Relaxed surfaces of NbPd8Ti (Pmm2)

Miller indices refer to the conventional cell with roughly a = 3.9 Å, b = 3.9 Å, c = 19.5 Å. A slab's termination, or an adsorbate's site, needn't be the most stable one. Unless it was free, the lattice is the bulk crystal's, which may come from another functional.

A (001) slab (2 Nb, 16 Pd and 2 Ti atoms), relaxed in RPBE with the first 12 atoms held:
20
Lattice="3.9879 0 0 0 3.994 0 0 0 32.528" pbc="T T F"
Pd 1.994 0 11.299
Pd 0 1.997 11.263
Pd 0 0 13.413
Pd 1.994 1.997 13.356
Ti 0 1.997 15.217
Pd 1.994 0 15.305
Pd 0 0 17.249
Pd 1.994 1.997 17.25
Pd 1.994 0 19.177
Ti 0 1.997 19.25
Pd 0 0 21.19
Pd 1.994 1.997 21.187
Pd 1.994 0 7.464
Pd 0 1.997 7.461
Nb 0 0 9.336
Pd 1.994 1.997 9.355
Nb 1.994 0 23.187
Pd 0 1.997 23.202
Pd 0 0 25.076
Pd 1.994 1.997 25.076

A (001) slab with H added as an adsorbate (1 H, 4 Nb, 32 Pd and 4 Ti atoms), relaxed in RPBE with the first 32 atoms held:
41
Lattice="3.9879 3.994 0 -3.9879 3.994 0 0 0 32.528" pbc="T T F"
Pd 0 0 6.202
Pd -1.994 1.997 6.202
Pd 1.994 1.997 6.202
Pd 0 3.994 6.202
Pd 0 1.997 8.076
Nb -1.994 3.994 8.091
Nb 1.994 3.994 8.091
Pd 0 5.991 8.076
Pd 0 0 10.088
Pd -1.994 1.997 10.091
Pd 1.994 1.997 10.091
Pd 0 3.994 10.088
Ti 0 1.997 12.028
Ti 0 5.991 12.028
Pd -1.994 3.994 12.101
Pd 1.994 3.994 12.101
Pd 0 0 14.029
Pd -1.994 1.997 14.028
Pd 1.994 1.997 14.028
Pd 0 3.994 14.029
Pd -1.994 3.994 15.973
Pd 1.994 3.994 15.973
Ti 0 1.997 16.061
Ti 0 5.991 16.061
Pd 0 0 17.865
Pd -1.994 1.997 17.922
Pd 1.994 1.997 17.922
Pd 0 3.994 17.865
Pd 0 1.997 20.015
Pd -1.994 3.994 19.979
Pd 1.994 3.994 19.979
Pd 0 5.991 20.015
Nb 0 0 21.888
Pd -1.994 1.997 21.91
Nb 0 3.994 21.888
Pd 1.994 1.997 21.963
Pd -0.008 1.997 23.828
Pd -1.994 3.985 23.825
Pd 1.994 4.003 23.825
Pd 0.008 5.991 23.828
H -1.994 1.997 24.223

A (001) slab with H added as an adsorbate (1 H, 4 Nb, 32 Pd and 4 Ti atoms), relaxed in RPBE with the first 32 atoms held:
41
Lattice="3.9879 3.994 0 -3.9879 3.994 0 0 0 32.528" pbc="T T F"
Pd 0 1.997 6.211
Pd -1.994 3.994 6.214
Pd 1.994 3.994 6.214
Pd 0 5.991 6.211
Nb 0 0 8.086
Pd -1.994 1.997 8.105
Pd 1.994 1.997 8.105
Nb 0 3.994 8.086
Pd 0 1.997 10.013
Pd -1.994 3.994 10.049
Pd 1.994 3.994 10.049
Pd 0 5.991 10.013
Pd -1.994 1.997 12.106
Pd 1.994 1.997 12.106
Pd 0 0 12.163
Pd 0 3.994 12.163
Ti 0 1.997 13.967
Ti 0 5.991 13.967
Pd -1.994 3.994 14.055
Pd 1.994 3.994 14.055
Pd 0 0 15.999
Pd -1.994 1.997 16
Pd 1.994 1.997 16
Pd 0 3.994 15.999
Pd -1.994 3.994 17.927
Pd 1.994 3.994 17.927
Ti 0 1.997 18
Ti 0 5.991 18
Pd 0 0 19.94
Pd -1.994 1.997 19.937
Pd 1.994 1.997 19.937
Pd 0 3.994 19.94
Pd 0 1.997 21.93
Nb -1.993 3.995 21.892
Nb 1.994 3.994 21.892
Pd 0.001 5.992 21.983
Pd 0 0.006 23.839
Pd -1.988 1.997 23.839
Pd 1.989 1.997 23.838
Pd 0 3.99 23.837
H -0.012 1.981 24.218

A (001) slab with H added as an adsorbate (1 H, 4 Nb, 32 Pd and 4 Ti atoms), relaxed in RPBE with the first 32 atoms held:
41
Lattice="3.9879 3.994 0 -3.9879 3.994 0 0 0 32.528" pbc="T T F"
Pd 0 0 6.202
Pd -1.994 1.997 6.202
Pd 1.994 1.997 6.202
Pd 0 3.994 6.202
Pd 0 1.997 8.076
Nb -1.994 3.994 8.091
Nb 1.994 3.994 8.091
Pd 0 5.991 8.076
Pd 0 0 10.088
Pd -1.994 1.997 10.091
Pd 1.994 1.997 10.091
Pd 0 3.994 10.088
Ti 0 1.997 12.028
Ti 0 5.991 12.028
Pd -1.994 3.994 12.101
Pd 1.994 3.994 12.101
Pd 0 0 14.029
Pd -1.994 1.997 14.028
Pd 1.994 1.997 14.028
Pd 0 3.994 14.029
Pd -1.994 3.994 15.973
Pd 1.994 3.994 15.973
Ti 0 1.997 16.061
Ti 0 5.991 16.061
Pd 0 0 17.865
Pd -1.994 1.997 17.922
Pd 1.994 1.997 17.922
Pd 0 3.994 17.865
Pd 0 1.997 20.015
Pd -1.994 3.994 19.979
Pd 1.994 3.994 19.979
Pd 0 5.991 20.015
Pd -1.97 1.997 21.903
Pd 1.97 1.997 21.903
Nb 0 4.021 21.98
Nb 0 7.961 21.98
Pd -1.994 3.994 23.834
Pd 1.994 3.994 23.834
Pd 0 5.991 23.833
Pd 0 1.997 23.852
H 0 1.997 25.463

A (001) slab with OH added as an adsorbate (1 H, 4 Nb, 1 O, 32 Pd and 4 Ti atoms), relaxed in RPBE with the first 32 atoms held:
42
Lattice="3.9879 3.994 0 -3.9879 3.994 0 0 0 32.528" pbc="T T F"
Pd 0 1.997 6.211
Pd -1.994 3.994 6.214
Pd 1.994 3.994 6.214
Pd 0 5.991 6.211
Nb 0 0 8.086
Pd -1.994 1.997 8.105
Pd 1.994 1.997 8.105
Nb 0 3.994 8.086
Pd 0 1.997 10.013
Pd -1.994 3.994 10.049
Pd 1.994 3.994 10.049
Pd 0 5.991 10.013
Pd -1.994 1.997 12.106
Pd 1.994 1.997 12.106
Pd 0 0 12.163
Pd 0 3.994 12.163
Ti 0 1.997 13.967
Ti 0 5.991 13.967
Pd -1.994 3.994 14.055
Pd 1.994 3.994 14.055
Pd 0 0 15.999
Pd -1.994 1.997 16
Pd 1.994 1.997 16
Pd 0 3.994 15.999
Pd -1.994 3.994 17.927
Pd 1.994 3.994 17.927
Ti 0 1.997 18
Ti 0 5.991 18
Pd 0 0 19.94
Pd -1.994 1.997 19.937
Pd 1.994 1.997 19.937
Pd 0 3.994 19.94
Nb -1.99 3.999 21.908
Pd 0.02 6.011 21.934
Pd -0.042 1.955 21.969
Nb 2.019 4.019 21.979
Pd 2.003 2.024 23.794
Pd 0.025 4.003 23.794
Pd -1.964 2.044 23.887
Pd -3.941 4.026 23.887
O 0.878 6.872 25.57
H 0.221 6.216 25.864

A (001) slab with OH added as an adsorbate (1 H, 4 Nb, 1 O, 32 Pd and 4 Ti atoms), relaxed in RPBE with the first 32 atoms held:
42
Lattice="3.9879 3.994 0 -3.9879 3.994 0 0 0 32.528" pbc="T T F"
Pd 0 0 6.202
Pd -1.994 1.997 6.202
Pd 1.994 1.997 6.202
Pd 0 3.994 6.202
Pd 0 1.997 8.076
Nb -1.994 3.994 8.091
Nb 1.994 3.994 8.091
Pd 0 5.991 8.076
Pd 0 0 10.088
Pd -1.994 1.997 10.091
Pd 1.994 1.997 10.091
Pd 0 3.994 10.088
Ti 0 1.997 12.028
Ti 0 5.991 12.028
Pd -1.994 3.994 12.101
Pd 1.994 3.994 12.101
Pd 0 0 14.029
Pd -1.994 1.997 14.028
Pd 1.994 1.997 14.028
Pd 0 3.994 14.029
Pd -1.994 3.994 15.973
Pd 1.994 3.994 15.973
Ti 0 1.997 16.061
Ti 0 5.991 16.061
Pd 0 0 17.865
Pd -1.994 1.997 17.922
Pd 1.994 1.997 17.922
Pd 0 3.994 17.865
Pd 0 1.997 20.015
Pd -1.994 3.994 19.979
Pd 1.994 3.994 19.979
Pd 0 5.991 20.015
Pd -2.037 2.04 21.945
Nb 0.003 3.989 21.905
Pd -1.976 5.969 21.903
Nb -3.965 3.973 21.976
Pd 0.003 1.974 23.779
Pd 2.016 3.986 23.775
Pd -1.956 3.971 23.872
Pd 0.026 5.95 23.875
O -1.125 5.117 25.556
H -1.775 5.772 25.867

A (001) slab with OH added as an adsorbate (1 H, 4 Nb, 1 O, 32 Pd and 4 Ti atoms), relaxed in RPBE with the first 32 atoms held:
42
Lattice="3.9879 3.994 0 -3.9879 3.994 0 0 0 32.528" pbc="T T F"
Pd 0 0 6.202
Pd -1.994 1.997 6.202
Pd 1.994 1.997 6.202
Pd 0 3.994 6.202
Pd 0 1.997 8.076
Nb -1.994 3.994 8.091
Nb 1.994 3.994 8.091
Pd 0 5.991 8.076
Pd 0 0 10.088
Pd -1.994 1.997 10.091
Pd 1.994 1.997 10.091
Pd 0 3.994 10.088
Ti 0 1.997 12.028
Ti 0 5.991 12.028
Pd -1.994 3.994 12.101
Pd 1.994 3.994 12.101
Pd 0 0 14.029
Pd -1.994 1.997 14.028
Pd 1.994 1.997 14.028
Pd 0 3.994 14.029
Pd -1.994 3.994 15.973
Pd 1.994 3.994 15.973
Ti 0 1.997 16.061
Ti 0 5.991 16.061
Pd 0 0 17.865
Pd -1.994 1.997 17.922
Pd 1.994 1.997 17.922
Pd 0 3.994 17.865
Pd 0 1.997 20.015
Pd -1.994 3.994 19.979
Pd 1.994 3.994 19.979
Pd 0 5.991 20.015
Nb 0 3.993 21.939
Nb 3.988 3.993 21.939
Pd 1.994 5.99 21.859
Pd 1.994 2.001 21.99
Pd -0.003 1.994 23.83
Pd -1.994 3.989 23.822
Pd 1.994 3.997 23.828
Pd 0.003 5.988 23.83
O 1.994 5.958 25.211
H 1.994 5.926 26.185

A (001) slab with OH added as an adsorbate (1 H, 4 Nb, 1 O, 32 Pd and 4 Ti atoms), relaxed in RPBE with the first 32 atoms held:
42
Lattice="3.9879 3.994 0 -3.9879 3.994 0 0 0 32.528" pbc="T T F"
Pd 0 0 6.202
Pd -1.994 1.997 6.202
Pd 1.994 1.997 6.202
Pd 0 3.994 6.202
Pd 0 1.997 8.076
Nb -1.994 3.994 8.091
Nb 1.994 3.994 8.091
Pd 0 5.991 8.076
Pd 0 0 10.088
Pd -1.994 1.997 10.091
Pd 1.994 1.997 10.091
Pd 0 3.994 10.088
Ti 0 1.997 12.028
Ti 0 5.991 12.028
Pd -1.994 3.994 12.101
Pd 1.994 3.994 12.101
Pd 0 0 14.029
Pd -1.994 1.997 14.028
Pd 1.994 1.997 14.028
Pd 0 3.994 14.029
Pd -1.994 3.994 15.973
Pd 1.994 3.994 15.973
Ti 0 1.997 16.061
Ti 0 5.991 16.061
Pd 0 0 17.865
Pd -1.994 1.997 17.922
Pd 1.994 1.997 17.922
Pd 0 3.994 17.865
Pd 0 1.997 20.015
Pd -1.994 3.994 19.979
Pd 1.994 3.994 19.979
Pd 0 5.991 20.015
Pd -1.994 2.043 21.932
Pd -1.994 5.976 21.895
Nb -0.017 3.976 21.964
Nb 0.017 7.97 21.964
Pd 0.011 1.948 23.822
Pd 1.994 3.985 23.786
Pd -0.011 5.942 23.822
Pd -1.994 3.956 23.874
O -1.994 4.769 25.757
H -1.994 5.741 25.82
